Relaxed surfaces of Ga2OF4 (Cc)

Miller indices refer to the conventional cell with roughly a = 12.3 Å, b = 4.7 Å, c = 5.3 Å, beta = 103.5°. A slab's termination, or an adsorbate's site, needn't be the most stable one. Unless it was free, the lattice is the bulk crystal's, which may come from another functional.

A (110) slab (48 F, 24 Ga and 12 O atoms), relaxed in PBEsol with the first 32 atoms held:
84
Lattice="6.578 0 0 2.268 10.413 0 0 0 27.1188" pbc="T T F"
F 5.686 2.752 11.363
F 6.82 7.959 11.363
F 1.7 3.304 11.603
F 2.834 8.511 11.603
Ga 5.233 4.608 12.057
Ga 6.367 9.814 12.057
F 0.904 0.751 12.195
F 2.038 5.957 12.195
F 3.568 1.142 12.459
F 4.702 6.348 12.459
Ga 7.099 2.434 12.981
Ga 8.233 7.641 12.981
F 3.875 3.802 13.133
F 5.009 9.008 13.133
O 6.519 4.194 13.343
O 7.653 9.4 13.343
O 5.693 1.647 14.014
Ga 3.903 2.171 14.034
O 6.827 6.853 14.014
Ga 5.037 7.377 14.034
F 2.002 2.311 14.165
F 3.136 7.518 14.165
Ga 6.916 5.2 14.922
Ga 8.05 10.407 14.922
F 3.671 0.464 15.113
F 2.222 4.99 15.064
F 4.805 5.671 15.113
F 3.356 10.197 15.064
F 3.99 3.122 15.756
F 5.124 8.328 15.756
F 6.582 3.674 15.996
F 7.716 8.88 15.996
F 1.528 4.569 6.188
F 2.079 8.46 6.574
F 5.047 8.485 6.844
F 2.373 1.3 7.211
F 3.35 6.213 7.352
Ga 1.67 5.304 7.753
F 6.515 6.145 7.846
F 5.288 0.791 7.856
Ga 8.096 9.505 7.882
Ga 3.892 7.846 7.971
F 5.686 3.437 8.597
Ga 2.107 2.129 8.709
F 6.733 8.714 8.819
O 2.952 9.109 8.944
O 1.976 3.904 8.962
Ga 5.581 1.953 9.526
O 1.827 6.376 9.464
F 4.81 7.176 9.532
O 0.742 1.288 9.635
Ga 6.659 6.952 9.591
F 3.708 1.812 9.712
Ga 2.068 4.868 10.594
Ga 3.143 10.065 10.595
F 5.385 0.053 10.691
F 3.944 4.65 10.687
F 6.461 5.297 10.727
F 5.036 9.844 10.684
Ga 3.515 4.889 16.433
Ga 4.629 10.261 16.472
F 5.851 1.113 16.593
F 6.919 6.321 16.608
F 3.041 6.687 16.801
F 1.974 1.546 17.032
Ga 6.537 8.021 17.338
Ga 5.558 2.827 17.432
F 2.19 4.155 17.527
O 4.847 4.594 17.711
F 3.316 9.421 17.652
O 5.964 9.776 17.665
Ga 3.31 7.703 18.333
O 4.185 2.122 18.465
O 5.16 7.351 18.473
F 8.021 7.905 18.555
F 6.952 2.698 18.668
Ga 2.331 2.662 18.751
Ga 4.063 0.429 19.122
Ga 4.991 5.632 19.214
F 3.239 6.327 19.628
F 2.314 0.898 19.652
F 2.585 3.692 20.155
F 7.347 10.101 20.307
F 5.921 5.12 20.561

A (110) slab (24 F, 12 Ga and 6 O atoms), relaxed in PBEsol with the first 14 atoms held:
42
Lattice="5.3286 0 0 -1.3999 6.4273 0 0 0 26.4759" pbc="T T F"
F 1.429 4.97 11.363
F 1.738 0.958 11.603
Ga -0.287 4.132 12.057
F 4.403 0.724 12.195
F 3.454 3.244 12.459
Ga 1.44 6.418 12.981
F 0.789 2.977 13.133
O -0.156 5.477 13.343
Ga 2.377 3.351 14.034
O 2.508 5.212 14.014
F 2.644 1.465 14.165
Ga -1.225 5.651 14.922
F -0.02 1.109 15.064
F 4.094 3.488 15.113
F 0.114 0.2 5.621
F 2.134 1.481 6.836
Ga 0.433 0.624 7.272
F 4.461 2.003 7.589
F 3.564 5.354 7.862
F 0.847 4.792 8.491
Ga 2.874 1.617 8.563
O 1.175 0.95 8.98
Ga 2.382 5.089 9.291
F 2.843 3.261 9.496
O 3.854 0.481 9.685
Ga 0.163 0.895 10.516
F -0.032 2.806 10.744
F 4.111 5.236 10.769
F 1.425 3.25 15.85
F 0.294 5.744 16.105
Ga -0.276 2.392 16.374
F 2.967 5.417 16.719
F 3.428 1.545 16.854
Ga 1.343 4.737 17.361
F 0.684 1.281 17.705
O -0.252 3.743 17.689
Ga 2.377 1.619 18.376
O 2.247 3.506 18.541
F 1.148 6.189 18.669
Ga 3.97 3.803 19.128
F 3.811 1.925 19.629
F -0.95 4.826 20.459

A (11-1) slab (24 F, 12 Ga and 6 O atoms), relaxed in PBEsol with the first 16 atoms held:
42
Lattice="6.578 0 0 2.8298 6.5342 0 0 0 24.8992" pbc="T T F"
F 3.207 2.209 10.47
F 7.12 2.097 10.929
O 5.023 0.02 11.264
F 5.209 6.405 11.684
Ga 3.737 1.191 11.938
F 3.336 4.608 11.921
Ga 5.237 4.593 12.113
F 5.005 2.604 12.462
O 7.027 4.218 12.48
Ga 8.433 5.495 12.716
Ga 7.116 2.384 12.919
F 2.422 2.133 12.955
F 6.782 0.531 13.151
F 4.19 0.284 13.699
F 4.902 4.889 13.971
F 2.238 4.777 14.429
F 4.302 6.003 6.48
F 3.492 3.436 7.713
O 6.178 3.907 7.772
Ga 4.781 4.973 7.793
F 1.6 1.913 8.469
Ga 3.49 1.857 8.637
F 6.212 6.489 8.656
O 5.331 1.459 8.857
F 3.499 5.823 9.06
Ga 6.649 2.893 9.18
Ga 8.278 6.243 9.459
F 7.993 4.432 9.619
F 5.328 4.044 10.32
O 6.743 2.699 14.817
F 4.011 2.599 15.25
Ga 4.001 0.761 15.54
Ga 5.428 3.895 15.484
F 2.187 0.894 15.597
F 6.637 5.369 15.958
Ga 2.27 5.173 16.241
O 5.676 0.436 16.257
Ga 7.13 1.824 16.445
F 4.095 4.967 16.45
F 1.813 3.633 17.003
F 5.79 3.066 17.145
F 1.155 1.164 17.949

A (100) slab (16 F, 8 Ga and 4 O atoms), relaxed in PBEsol with the first 10 atoms held:
28
Lattice="4.7233 0 0 0 5.3286 0 0 0 25.8954" pbc="T T F"
Ga 3.405 0.175 11.142
Ga 1.318 2.839 11.142
F 4.405 1.738 11.535
F 0.318 4.403 11.535
F 1.878 2.644 12.948
F 2.845 5.308 12.948
F 0.362 0.789 13.975
F 4.361 3.454 13.975
Ga 1.063 2.377 14.654
Ga 3.661 5.041 14.654
F 0.533 1.275 7.074
F 2.868 2.314 7.892
F 2.362 4.876 7.866
Ga 1.456 1.1 8.54
Ga 3.476 3.741 8.839
F 0.416 2.915 9.19
F 4.458 0.06 9.25
O 2.053 1.273 10.304
O 2.7 3.912 10.478
F 2.667 1.397 15.199
F 2.017 4.097 15.161
O 0.333 2.542 16.366
O 4.36 5.173 16.381
Ga 1.116 4.119 16.986
Ga 3.758 1.423 17.282
F 2.599 2.962 17.568
F 2.026 0.217 17.658
F 4.351 1.288 18.918

A (111) slab (32 F, 16 Ga and 8 O atoms), relaxed in PBEsol with the first 30 atoms held:
56
Lattice="6.578 0 0 -0.5618 7.0985 0 0 0 29.1566" pbc="T T F"
F 1.466 0.166 11.344
F 4.13 0.636 11.309
Ga 4.464 2.419 11.909
F 2.564 2.611 11.925
Ga 4.099 6.119 12.07
O 6.254 1.995 12.218
F 0.566 4.814 12.52
F 4.552 4.232 12.673
O 5.385 6.589 13.337
F 2.741 6.151 13.414
F 4.233 1.746 13.813
Ga 6.344 1.259 13.954
Ga 5.965 4.983 14.141
F 1.65 1.182 14.196
F 2.434 3.645 14.531
F -0.23 3.175 14.566
Ga 2.769 5.428 15.131
F 0.868 5.62 15.147
Ga 2.965 2.029 15.292
O 4.559 5.004 15.44
F 6.01 0.724 15.742
F 3.418 0.142 15.895
F 1.607 2.062 16.636
O 4.251 2.5 16.559
F 2.537 4.755 17.035
Ga 4.648 4.267 17.176
Ga 4.831 0.893 17.363
F -0.046 4.191 17.418
F 4.652 6.183 17.788
F 0.738 6.654 17.753
F 0.981 3.145 7.023
F 4.806 0.151 7.99
F 5.27 4.732 7.999
Ga 0.388 4.048 8.364
Ga 5.642 6.573 8.733
O 0.754 5.856 8.908
F 0.259 1.211 9.362
O 0.892 3.622 10.087
F 4.639 3.072 10.26
F 5.356 5.898 10.604
Ga 0.97 5.414 10.757
Ga 0.99 1.999 10.938
F 2.837 5.316 10.951
Ga 1.583 1.392 18.38
F 6.252 1.525 18.416
Ga 1.309 5.002 18.438
O 3.424 0.967 18.69
F 1.599 3.207 19.049
F 4.4 3.804 18.961
O 2.285 5.488 19.937
F 1.372 0.723 20.198
Ga 3.182 0.265 20.38
Ga 3.499 4.221 20.584
F 3.096 2.592 21.142
F 4.859 4.923 21.407
F 4.001 0.13 21.884
